Relaxed structures: Pnma BaCu2Se2(001) on R-3c Al2O3(0001)

2 cells of BaCu2Se2(001) on 4 of Al2O3(0001), with [010] along [10-10]; the film is strained by −0.1% and −1.5% in the plane and +0.8% along its normal. The learned potential PET-MAD placed the film on the substrate, for up to three pairs of terminations. DFT then relaxed up to 6 Å on each side of the interface, with the rest of the substrate held and the rest of the film rigid, and the same atoms of each slab alone.

The interface (64 Al, 20 Ba, 40 Cu, 96 O and 40 Se atoms), relaxed in r2SCAN+rVV10:
260
Lattice="0 8.2256 0 -9.4981 0 0 0 0 57.6" pbc="T T F"
Al -4.748 2.742 7.032
Al 0.001 2.742 7.032
Al -7.123 6.855 7.032
Al -2.374 6.855 7.032
O -6.249 0.062 7.225
O -1.5 0.062 7.225
O -8.694 1.268 7.225
O -3.945 1.268 7.225
O -6.427 2.781 7.224
O -1.678 2.781 7.224
O -8.623 4.175 7.225
O -3.874 4.175 7.225
O -6.32 5.381 7.225
O -1.571 5.381 7.225
O -8.802 6.894 7.224
O -4.053 6.894 7.224
Al -7.123 1.37 8.107
Al -2.374 1.37 8.107
Al -4.749 5.483 8.107
Al 0 5.483 8.107
Al -4.749 0 8.371
Al 0 0 8.371
Al -7.123 4.112 8.371
Al -2.374 4.112 8.371
O -7.861 0.089 9.372
O -3.112 0.089 9.372
O -5.646 1.371 9.373
O -0.896 1.371 9.373
O -7.864 2.649 9.371
O -3.115 2.649 9.371
O -5.486 4.202 9.372
O -0.737 4.202 9.372
O -8.02 5.484 9.373
O -3.271 5.484 9.373
O -5.489 6.762 9.371
O -0.74 6.762 9.371
Al -4.749 2.741 10.246
Al 0 2.741 10.246
Al -7.123 6.854 10.246
Al -2.375 6.854 10.246
Al -7.124 1.371 10.703
Al -2.375 1.371 10.703
Al -4.749 5.484 10.703
Al 0 5.484 10.703
O -8.771 1.482 11.549
O -4.022 1.482 11.549
O -6.203 2.742 11.549
O -1.454 2.742 11.549
O -8.771 4.001 11.549
O -4.022 4.001 11.549
O -6.396 5.595 11.549
O -1.647 5.595 11.549
O -8.578 6.855 11.549
O -3.829 6.855 11.549
O -6.396 8.114 11.549
O -1.647 8.114 11.549
Al -4.749 0 12.387
Al 0 0 12.387
Al -7.124 4.113 12.387
Al -2.375 4.113 12.387
Al -4.749 2.742 12.869
Al 0 2.742 12.869
Al -7.124 6.855 12.869
Al -2.375 6.855 12.869
O -8.044 0 13.708
O -3.295 0 13.708
O -5.476 1.26 13.708
O -0.727 1.26 13.708
O -7.851 2.853 13.708
O -3.102 2.853 13.708
O -5.669 4.113 13.708
O -0.92 4.113 13.708
O -7.851 5.372 13.708
O -3.102 5.372 13.708
O -5.476 6.966 13.708
O -0.727 6.966 13.708
Al -7.124 1.371 14.546
Al -2.375 1.371 14.546
Al -4.749 5.484 14.546
Al 0 5.484 14.546
Al -4.749 0 15.028
Al 0 0 15.028
Al -7.124 4.113 15.028
Al -2.375 4.113 15.028
O -6.396 0.111 15.866
O -1.647 0.111 15.866
O -8.578 1.371 15.866
O -3.829 1.371 15.866
O -6.396 2.631 15.866
O -1.647 2.631 15.866
O -8.771 4.224 15.866
O -4.022 4.224 15.866
O -6.203 5.484 15.866
O -1.454 5.484 15.866
O -8.771 6.743 15.866
O -4.022 6.743 15.866
Al -4.749 2.742 16.704
Al 0 2.742 16.704
Al -7.124 6.855 16.704
Al -2.375 6.855 16.704
Al -7.124 1.371 17.187
Al -2.375 1.371 17.187
Al -4.749 5.484 17.187
Al 0 5.484 17.187
O -5.476 1.482 18.025
O -0.727 1.482 18.025
O -8.044 2.742 18.025
O -3.295 2.742 18.025
O -5.476 4.001 18.025
O -0.727 4.001 18.025
O -7.851 5.595 18.025
O -3.102 5.595 18.025
O -5.669 6.855 18.025
O -0.92 6.855 18.025
O -7.851 8.114 18.025
O -3.102 8.114 18.025
Al -4.749 8.225 18.826
Al -7.129 4.11 18.85
Al -2.37 4.118 18.87
Al 0 8.224 18.874
Al -4.744 2.737 19.348
Al -7.136 6.85 19.339
Al -0.005 2.744 19.357
Al -2.363 6.863 19.352
O -1.474 0.024 20.212
O -8.742 1.272 20.228
O -3.978 1.257 20.177
O -6.408 2.841 20.191
O -1.659 2.842 20.198
O -8.598 4.117 20.191
O -3.845 4.13 20.215
O -6.38 5.372 20.17
O -1.654 5.391 20.212
O -4.014 6.94 20.183
O -8.767 6.965 20.206
O -6.225 8.224 20.156
Al -4.769 5.482 21.108
Al -7.111 1.364 21.152
Al -2.356 1.402 21.198
Al -0.012 5.484 21.203
Al -7.14 4.112 21.429
Al -4.753 8.213 21.367
Al -9.492 0.009 21.485
Al -2.379 4.119 21.488
O -5.604 1.32 22.19
O -5.531 4.203 22.34
O -0.813 4.216 22.335
O -7.996 5.421 22.311
O -5.463 6.811 22.272
O -0.686 6.823 22.341
O -7.884 0.07 22.438
O -3.197 0.077 22.389
O -0.861 1.334 22.359
O -7.851 2.726 22.422
O -3.117 2.713 22.377
O -3.227 5.49 22.434
Al -4.791 2.704 22.778
Al -7.099 6.771 22.843
Al -0.061 2.775 22.866
Al -2.275 6.9 22.913
Cu -4.372 5.81 23.997
Cu -4.033 0.287 24.183
Cu -7.808 0.703 24.405
Cu -7.247 3.601 24.405
Se -5.728 1.721 25.054
Se -6.431 5.826 25.108
Se -0.067 3.181 25.384
Cu -8.903 5.412 25.396
Cu -2.433 7.229 25.536
Se -0.059 7.64 25.549
Cu -2.326 3.502 26.235
Cu -8.569 1.376 26.657
Se -2.926 5.574 27.247
Se -2.881 1.446 27.29
Ba -5.546 3.689 27.44
Ba -5.502 7.764 27.39
Ba -0.818 7.628 28.816
Se -7.657 1.499 28.919
Ba -0.747 3.554 28.901
Se -7.671 5.634 29.031
Cu -3.569 1.503 29.615
Cu -3.569 5.616 29.615
Cu -7.045 3.565 30.363
Se -4.559 3.563 30.412
Cu -7.045 7.677 30.363
Se -4.559 7.676 30.412
Se -1.535 1.49 31.25
Se -1.535 5.603 31.25
Cu -8.547 1.49 31.301
Cu -8.547 5.603 31.301
Cu -2.525 3.553 32.049
Cu -2.525 7.665 32.049
Se -7.974 3.562 32.666
Se -7.974 7.675 32.666
Ba -5.322 1.513 32.767
Ba -5.322 5.626 32.767
Ba -0.574 1.511 34.314
Ba -0.574 5.624 34.314
Se -3.227 3.565 34.414
Se -3.227 7.678 34.414
Cu -7.272 3.548 35.034
Cu -7.272 7.661 35.034
Se -6.282 1.488 35.831
Cu -3.797 1.493 35.78
Se -6.282 5.6 35.831
Cu -3.797 5.606 35.78
Se -9.308 3.564 36.666
Cu -2.297 3.561 36.718
Se -9.308 7.677 36.666
Cu -2.297 7.674 36.718
Cu -8.32 1.503 37.466
Cu -8.32 5.616 37.466
Se -2.866 1.489 38.082
Se -2.866 5.602 38.082
Ba -5.522 3.542 38.186
Ba -5.522 7.654 38.186
Ba -0.773 3.545 39.731
Ba -0.773 7.658 39.731
Se -7.618 1.491 39.835
Se -7.618 5.604 39.835
Cu -3.569 1.503 40.451
Cu -3.569 5.616 40.451
Cu -7.045 3.565 41.198
Se -4.559 3.563 41.248
Cu -7.045 7.677 41.198
Se -4.559 7.676 41.248
Cu -8.547 1.49 42.137
Se -1.535 1.49 42.085
Cu -8.547 5.603 42.137
Se -1.535 5.603 42.085
Cu -2.525 3.553 42.885
Cu -2.525 7.665 42.885
Se -7.974 3.562 43.502
Se -7.974 7.675 43.502
Ba -5.322 1.513 43.603
Ba -5.322 5.626 43.603
Ba -0.574 1.511 45.15
Se -3.227 3.565 45.25
Ba -0.574 5.624 45.15
Se -3.227 7.678 45.25
Cu -7.206 3.562 45.829
Cu -7.206 7.675 45.829
Cu -3.743 1.511 46.63
Cu -3.743 5.624 46.63
Se -6.249 1.507 46.68
Se -6.249 5.62 46.68
Se -9.327 3.564 47.417
Se -9.327 7.677 47.417
Cu -2.33 3.565 47.584
Cu -2.33 7.678 47.584
Cu -8.253 1.509 48.246
Cu -8.253 5.622 48.246
Se -2.915 1.509 48.996
Se -2.915 5.622 48.996
Ba -5.601 3.565 49.09
Ba -5.601 7.678 49.09
Ba -0.546 3.565 50.35
Ba -0.546 7.678 50.35
Se -7.668 1.511 50.584
Se -7.668 5.624 50.584

The strained slab of Pnma BaCu2Se2(001) alone (20 Ba, 40 Cu and 40 Se atoms), relaxed in r2SCAN+rVV10:
100
Lattice="0 8.2256 0 -9.4981 0 0 0 0 40.32" pbc="T T F"
Se -5.981 1.459 7.127
Se -5.981 5.577 7.127
Cu -7.184 3.518 7.341
Cu -7.191 7.631 7.339
Cu -3.939 1.414 8.108
Cu -3.94 5.617 8.108
Cu -8.282 1.459 8.263
Cu -8.281 5.579 8.262
Se -9.394 3.519 8.365
Se -9.409 7.631 8.36
Cu -2.256 3.517 8.832
Cu -2.28 7.629 8.803
Se -2.737 1.462 10.038
Se -2.737 5.571 10.038
Ba -5.606 3.517 10.084
Ba -5.622 7.629 10.094
Ba -0.55 3.51 11.624
Ba -0.555 7.623 11.617
Se -7.521 1.462 11.772
Se -7.521 5.573 11.772
Cu -3.472 1.458 12.351
Cu -3.472 5.571 12.351
Cu -6.947 3.52 13.098
Se -4.461 3.518 13.147
Cu -6.947 7.632 13.098
Se -4.461 7.63 13.147
Cu -8.449 1.445 14.036
Se -1.437 1.445 13.985
Cu -8.449 5.558 14.036
Se -1.437 5.558 13.985
Cu -2.427 3.508 14.785
Cu -2.427 7.62 14.785
Se -7.876 3.518 15.401
Se -7.876 7.63 15.401
Ba -5.224 1.468 15.502
Ba -5.224 5.581 15.502
Ba -0.476 1.466 17.049
Ba -0.476 5.579 17.049
Se -3.129 3.52 17.149
Se -3.129 7.633 17.149
Cu -7.174 3.503 17.769
Cu -7.174 7.616 17.769
Cu -3.699 1.448 18.515
Cu -3.699 5.561 18.515
Se -6.184 1.443 18.567
Se -6.184 5.555 18.567
Se -9.21 3.519 19.402
Se -9.21 7.632 19.402
Cu -2.199 3.516 19.454
Cu -2.199 7.629 19.454
Cu -8.222 1.458 20.201
Cu -8.222 5.571 20.201
Se -2.768 1.444 20.817
Se -2.768 5.557 20.817
Ba -5.424 3.497 20.921
Ba -5.424 7.609 20.921
Ba -0.675 3.5 22.466
Ba -0.675 7.613 22.466
Se -7.52 1.446 22.57
Se -7.52 5.559 22.57
Cu -3.472 1.458 23.186
Cu -3.472 5.571 23.186
Cu -6.947 3.52 23.934
Cu -6.947 7.632 23.934
Se -4.461 3.518 23.983
Se -4.461 7.63 23.983
Se -1.437 1.445 24.821
Se -1.437 5.558 24.821
Cu -8.449 1.445 24.872
Cu -8.449 5.558 24.872
Cu -2.427 3.508 25.62
Cu -2.427 7.62 25.62
Se -7.876 3.518 26.237
Se -7.876 7.63 26.237
Ba -5.224 1.468 26.338
Ba -5.224 5.581 26.338
Ba -0.476 1.466 27.885
Ba -0.476 5.579 27.885
Se -3.129 3.52 27.985
Se -3.129 7.633 27.985
Cu -7.109 3.517 28.564
Cu -7.109 7.63 28.564
Se -6.151 1.462 29.416
Cu -3.645 1.466 29.365
Se -6.151 5.575 29.416
Cu -3.645 5.579 29.365
Se -9.229 3.519 30.152
Se -9.229 7.632 30.152
Cu -2.232 3.52 30.319
Cu -2.232 7.633 30.319
Cu -8.155 1.464 30.981
Cu -8.155 5.577 30.981
Se -2.817 1.464 31.731
Se -2.817 5.577 31.731
Ba -5.504 3.52 31.825
Ba -5.504 7.633 31.825
Ba -0.448 3.52 33.085
Ba -0.448 7.633 33.085
Se -7.57 1.466 33.319
Se -7.57 5.579 33.319
